Relaxed crystal structures

KSbS2 (C2/c), relaxed in HSE06:
{"group": "C2/c", "cell": {"a": 8.846, "b": 9.373, "c": 6.892, "beta": 121.68}, "sites": [["K", "4e", 0, 0.143, 0.25], ["Sb", "4e", 0, 0.5874, 0.25], ["S", "8f", 0.2012, 0.4261, 0.2202]]}

NaSbS2 (C2/c), relaxed in HSE06:
{"group": "C2/c", "cell": {"a": 8.303, "b": 8.414, "c": 6.842, "beta": 124.35}, "sites": [["Na", "4e", 0, 0.1346, 0.25], ["Sb", "4e", 0, 0.5998, 0.25], ["S", "8f", 0.2187, 0.4132, 0.2384]]}

KNa2Sb (Fm-3m), relaxed in HSE06:
{"group": "Fm-3m", "cell": {"a": 7.726}, "sites": [["Sb", "4a", 0, 0, 0], ["K", "4b", 0.5, 0.5, 0.5], ["Na", "8c", 0.25, 0.25, 0.25]]}

KLi2Sb (Fm-3m), relaxed in HSE06:
{"group": "Fm-3m", "cell": {"a": 7.18}, "sites": [["Sb", "4a", 0, 0, 0], ["K", "4b", 0.5, 0.5, 0.5], ["Li", "8c", 0.25, 0.25, 0.25]]}

KLi2Sb (Pmmn), relaxed in HSE06:
{"group": "Pmmn", "origin": 2, "cell": {"a": 4.755, "b": 7.099, "c": 6.514}, "sites": [["Sb", "2a", 0.25, 0.25, 0.1714], ["K", "2b", 0.25, 0.75, 0.3922], ["Li", "4e", 0.25, 0.5543, 0.901]]}

TlSbS2 (C2/c), relaxed in PBE:
{"group": "C2/c", "cell": {"a": 9.11, "b": 9.104, "c": 7.021, "beta": 122.09}, "sites": [["Tl", "4e", 0, 0.1288, 0.25], ["Sb", "4e", 0, 0.5883, 0.25], ["S", "8f", 0.1985, 0.4195, 0.2193]]}

TlSbS2 (R-3m), relaxed in HSE06:
{"group": "R-3m", "cell": {"a": 4.018, "c": 22.318}, "sites": [["Tl", "3a", 0, 0, 0], ["Sb", "3b", 0, 0, 0.5], ["S", "6c", 0, 0, 0.2341]]}

LiSbS2 (R-3m), relaxed in PBE:
{"group": "R-3m", "cell": {"a": 3.899, "c": 18.848}, "sites": [["Li", "3a", 0, 0, 0], ["Sb", "3b", 0, 0, 0.5], ["S", "6c", 0, 0, 0.2525]]}

Cu3SbS4 (I-42m), relaxed in HSE06:
{"group": "I-42m", "cell": {"a": 5.404, "c": 10.801}, "sites": [["Sb", "2a", 0, 0, 0], ["Cu", "2b", 0, 0, 0.5], ["Cu", "4d", 0, 0.5, 0.25], ["S", "8i", 0.2537, 0.2537, 0.1286]]}

TlSbS2 (P21/m), relaxed in HSE06:
{"group": "P2_1/m", "cell": {"a": 6.87, "b": 3.957, "c": 8.624, "beta": 111.8}, "sites": [["Tl", "2e", 0.0668, 0.25, 0.2775], ["Sb", "2e", 0.4912, 0.25, 0.7923], ["S", "2e", 0.2692, 0.25, 0.9552], ["S", "2e", 0.7134, 0.25, 0.3968]]}

TlSbS2 (P21/m), relaxed in PBE:
{"group": "P2_1/m", "cell": {"a": 7.7, "b": 4.032, "c": 7.509, "beta": 108.71}, "sites": [["Tl", "2e", 0.0073, 0.25, 0.2492], ["Sb", "2e", 0.4773, 0.25, 0.7604], ["S", "2e", 0.2972, 0.25, 0.9871], ["S", "2e", 0.7179, 0.25, 0.4468]]}

KBaSb (P-62m), relaxed in HSE06:
{"group": "P-62m", "cell": {"a": 9.092, "c": 5.446}, "sites": [["Ba", "3f", 0.2673, 0, 0], ["K", "3g", 0.5839, 0, 0.5], ["Sb", "1b", 0, 0, 0.5], ["Sb", "2c", "1/3", "2/3", 0]]}

TlSbS2 (Cm), relaxed in HSE06:
{"group": "Cm", "cell": {"a": 7.265, "b": 3.993, "c": 7.719, "beta": 107}, "sites": [["Tl", "2a", 0.55, 0, 0], ["Sb", "2a", 0.0167, 0, 0.5073], ["S", "2a", 0.8089, 0, 0.7159], ["S", "2a", 0.3388, 0, 0.305]]}
